Relaxed surfaces of ZnCo2O4 (Fd-3m)

Miller indices refer to the conventional cell with roughly a = 8.1 Å. A slab's termination, or an adsorbate's site, needn't be the most stable one. Unless it was free, the lattice is the bulk crystal's, which may come from another functional.

A (100) slab (16 Co, 32 O and 8 Zn atoms), relaxed in r2SCAN:
56
Lattice="8.0602 0 0 0 8.0602 0 0 0 22.0802" pbc="T T F"
Zn 7.053 1.008 7.638
O 2.149 0.181 7.958
O 3.897 1.834 7.958
O 6.226 4.164 7.958
O 7.88 5.912 7.958
Co 2.092 2.043 8.121
O 0.196 2.211 8.074
Co 0.028 4.108 8.121
Co 6.017 5.968 8.121
O 5.85 7.865 8.074
Co 3.953 8.032 8.121
O 1.924 3.939 8.186
O 4.122 6.137 8.186
Zn 4.979 3.081 8.899
Zn 1.066 6.994 8.899
O 1.9 2.146 9.947
O 0.131 3.915 9.947
O 5.914 6.16 9.947
O 4.145 7.929 9.947
Co 0.01 2.025 10.038
Co 6.035 8.05 10.038
O 7.94 0.12 10.068
O 6.166 1.895 10.068
Co 2.026 4.041 10.057
Co 4.02 6.035 10.057
O 3.915 4.145 10.176
O 2.13 5.93 10.176
Zn 3.023 1.008 11.04
Zn 7.053 5.038 11.04
O 6.16 0.115 11.904
O 7.945 1.9 11.904
Co 8.05 0.01 12.023
Co 6.056 2.005 12.023
Co 4.04 4.02 12.042
O 2.135 4.15 12.012
O 3.91 5.925 12.012
Co 2.005 6.055 12.042
O 4.161 2.13 12.133
O 5.93 3.899 12.133
O 0.115 6.176 12.133
O 1.884 7.945 12.133
Zn 0.949 2.964 13.181
Zn 5.096 7.111 13.181
O 5.954 2.106 13.895
O 0.091 7.969 13.895
Co 1.987 0.077 13.96
Co 4.058 1.938 13.96
O 4.226 3.835 14.006
Co 6.123 4.002 13.96
Co 7.983 6.073 13.96
O 1.819 6.241 14.006
O 3.849 0.134 14.122
O 2.196 1.881 14.122
O 7.927 4.211 14.122
O 6.179 5.864 14.122
Zn 3.023 5.038 14.443

A (100) slab with H added as an adsorbate (16 Co, 1 H, 32 O and 8 Zn atoms, net moment 1 μB), relaxed in r2SCAN with the first 29 atoms held:
57
Lattice="8.0602 0 0 0 8.0602 0 0 0 22.0802" pbc="T T F"
Zn 7.053 1.008 6.388
O 2.149 0.181 6.708
O 3.897 1.834 6.708
O 6.226 4.164 6.708
O 7.88 5.912 6.708
O 0.196 2.211 6.824
O 5.85 7.865 6.824
Co 2.092 2.043 6.871
O 1.924 3.939 6.936
Co 0.028 4.108 6.871
Co 6.017 5.968 6.871
O 4.122 6.137 6.936
Co 3.953 8.032 6.871
Zn 4.979 3.081 7.649
Zn 1.066 6.994 7.649
O 1.9 2.146 8.697
O 0.131 3.915 8.697
O 5.914 6.16 8.697
O 4.145 7.929 8.697
O 7.94 0.12 8.818
O 6.166 1.895 8.818
Co 0.01 2.025 8.788
Co 2.026 4.041 8.807
Co 4.02 6.035 8.807
Co 6.035 8.05 8.788
O 3.915 4.145 8.926
O 2.13 5.93 8.926
Zn 3.023 1.008 9.79
Zn 7.053 5.038 9.79
O 6.188 0.132 10.639
Co 0.006 0.008 10.74
O 7.959 1.919 10.666
O 2.118 4.139 10.744
Co 6.058 2.017 10.765
Co 4.019 4.006 10.805
O 3.918 5.917 10.764
Co 1.997 6.04 10.818
O 4.163 2.114 10.862
O 5.913 3.897 10.875
O 0.109 6.185 10.854
O 1.881 7.936 10.865
Zn 5.162 7.127 11.808
Zn 0.992 3.064 11.985
Co 2.029 0.047 12.737
Co 4.032 1.924 12.739
O 5.96 2.051 12.653
O 4.132 3.821 12.745
O 0.054 7.995 12.683
Co 6.036 3.948 12.773
O 1.938 6.193 12.782
O 3.865 0.065 12.903
O 2.187 1.847 12.912
Co 7.908 5.978 12.881
H 7.531 0.638 13.031
O 7.828 4.141 13.007
O 5.814 5.816 13.106
Zn 3.713 5.638 13.221

A (100) slab with H added as an adsorbate (16 Co, 1 H, 32 O and 8 Zn atoms, net moment 1 μB), relaxed in r2SCAN with the first 29 atoms held:
57
Lattice="8.0602 0 0 0 8.0602 0 0 0 22.0802" pbc="T T F"
Zn 7.053 1.008 6.388
O 2.149 0.181 6.708
O 3.897 1.834 6.708
O 6.226 4.164 6.708
O 7.88 5.912 6.708
O 0.196 2.211 6.824
O 5.85 7.865 6.824
Co 2.092 2.043 6.871
O 1.924 3.939 6.936
Co 0.028 4.108 6.871
Co 6.017 5.968 6.871
O 4.122 6.137 6.936
Co 3.953 8.032 6.871
Zn 4.979 3.081 7.649
Zn 1.066 6.994 7.649
O 1.9 2.146 8.697
O 0.131 3.915 8.697
O 5.914 6.16 8.697
O 4.145 7.929 8.697
O 7.94 0.12 8.818
O 6.166 1.895 8.818
Co 0.01 2.025 8.788
Co 2.026 4.041 8.807
Co 4.02 6.035 8.807
Co 6.035 8.05 8.788
O 3.915 4.145 8.926
O 2.13 5.93 8.926
Zn 3.023 1.008 9.79
Zn 7.053 5.038 9.79
O 7.922 1.874 10.645
O 6.148 0.113 10.663
O 3.922 5.937 10.734
Co 6.038 2.011 10.78
Co 4.044 4.042 10.799
O 2.133 4.129 10.78
Co 2.023 6.058 10.819
Co 0.007 8.049 10.779
O 4.153 2.144 10.893
O 5.937 3.91 10.865
O 0.133 6.166 10.874
O 1.905 7.943 10.856
Zn 0.868 2.863 11.873
Zn 5.107 7.013 11.852
O 5.965 2.176 12.681
O 4.206 3.957 12.734
Co 6.133 4.073 12.747
Co 8.045 6.087 12.75
O 0.103 7.966 12.663
Co 4.106 2.106 12.784
O 1.899 6.128 12.782
Co 1.944 0.124 12.891
O 6.221 5.916 12.946
O 3.966 0.179 13.026
O 7.995 4.201 12.955
O 2.259 2.217 13.138
Zn 2.349 4.331 13.201
H 4.303 8.033 13.907

A (100) slab with H added as an adsorbate (16 Co, 1 H, 32 O and 8 Zn atoms, net moment 3 μB), relaxed in r2SCAN with the first 29 atoms held:
57
Lattice="8.0602 0 0 0 8.0602 0 0 0 22.0802" pbc="T T F"
Zn 7.053 1.008 6.388
O 2.149 0.181 6.708
O 3.897 1.834 6.708
O 6.226 4.164 6.708
O 7.88 5.912 6.708
O 0.196 2.211 6.824
O 5.85 7.865 6.824
Co 2.092 2.043 6.871
O 1.924 3.939 6.936
Co 0.028 4.108 6.871
Co 6.017 5.968 6.871
O 4.122 6.137 6.936
Co 3.953 8.032 6.871
Zn 4.979 3.081 7.649
Zn 1.066 6.994 7.649
O 1.9 2.146 8.697
O 0.131 3.915 8.697
O 5.914 6.16 8.697
O 4.145 7.929 8.697
O 7.94 0.12 8.818
O 6.166 1.895 8.818
Co 0.01 2.025 8.788
Co 2.026 4.041 8.807
Co 4.02 6.035 8.807
Co 6.035 8.05 8.788
O 3.915 4.145 8.926
O 2.13 5.93 8.926
Zn 3.023 1.008 9.79
Zn 7.053 5.038 9.79
Co 8.052 0.015 10.737
O 6.15 0.109 10.66
O 7.96 1.901 10.66
Co 6.051 2.002 10.766
O 4.181 2.134 10.804
Co 4.052 4.005 10.788
O 2.143 4.147 10.771
O 3.905 5.933 10.772
Co 1.995 6.079 10.793
O 1.86 7.95 10.816
O 5.94 3.889 10.862
O 0.104 6.19 10.863
Zn 1.03 2.95 11.912
Zn 5.044 7.098 11.92
O 6.003 2.056 12.66
Co 6.137 3.977 12.733
Co 7.954 6.025 12.735
O 0.029 8.024 12.673
Co 4.078 1.914 12.849
O 4.24 3.818 12.776
O 1.799 6.266 12.786
Co 2.043 0.121 12.887
O 7.953 4.198 12.889
O 6.16 5.836 12.908
O 3.903 0.103 13.034
H 7.408 0.59 12.997
O 2.241 1.943 13.03
Zn 3.001 5.022 13.154

A (100) slab (16 Co, 32 O and 8 Zn atoms), relaxed in r2SCAN with the first 29 atoms held:
56
Lattice="8.0602 0 0 0 8.0602 0 0 0 22.0802" pbc="T T F"
Zn 7.053 1.008 6.388
O 2.149 0.181 6.708
O 3.897 1.834 6.708
O 6.226 4.164 6.708
O 7.88 5.912 6.708
O 0.196 2.211 6.824
O 5.85 7.865 6.824
Co 2.092 2.043 6.871
O 1.924 3.939 6.936
Co 0.028 4.108 6.871
Co 6.017 5.968 6.871
O 4.122 6.137 6.936
Co 3.953 8.032 6.871
Zn 4.979 3.081 7.649
Zn 1.066 6.994 7.649
O 1.9 2.146 8.697
O 0.131 3.915 8.697
O 5.914 6.16 8.697
O 4.145 7.929 8.697
O 7.94 0.12 8.818
O 6.166 1.895 8.818
Co 0.01 2.025 8.788
Co 2.026 4.041 8.807
Co 4.02 6.035 8.807
Co 6.035 8.05 8.788
O 3.915 4.145 8.926
O 2.13 5.93 8.926
Zn 3.023 1.008 9.79
Zn 7.053 5.038 9.79
O 6.186 0.141 10.639
O 7.955 1.91 10.66
O 2.123 4.139 10.738
Co 0.004 0.012 10.773
Co 6.056 2.019 10.773
Co 4.021 4.014 10.802
O 3.909 5.924 10.801
Co 1.999 6.037 10.802
O 4.154 2.122 10.894
O 5.915 3.905 10.885
O 0.107 6.17 10.893
O 1.89 7.932 10.886
Zn 5.199 7.217 11.903
Zn 0.986 3.001 11.972
O 5.925 2.11 12.648
O 0.093 7.941 12.648
Co 1.967 0.041 12.711
Co 4.026 1.95 12.726
O 4.173 3.883 12.741
Co 6.084 3.983 12.71
Co 7.994 6.042 12.725
O 1.867 6.19 12.741
O 3.848 0.075 12.908
O 2.178 1.842 12.885
O 7.886 4.194 12.884
O 6.118 5.865 12.904
Zn 3.607 5.623 13.093
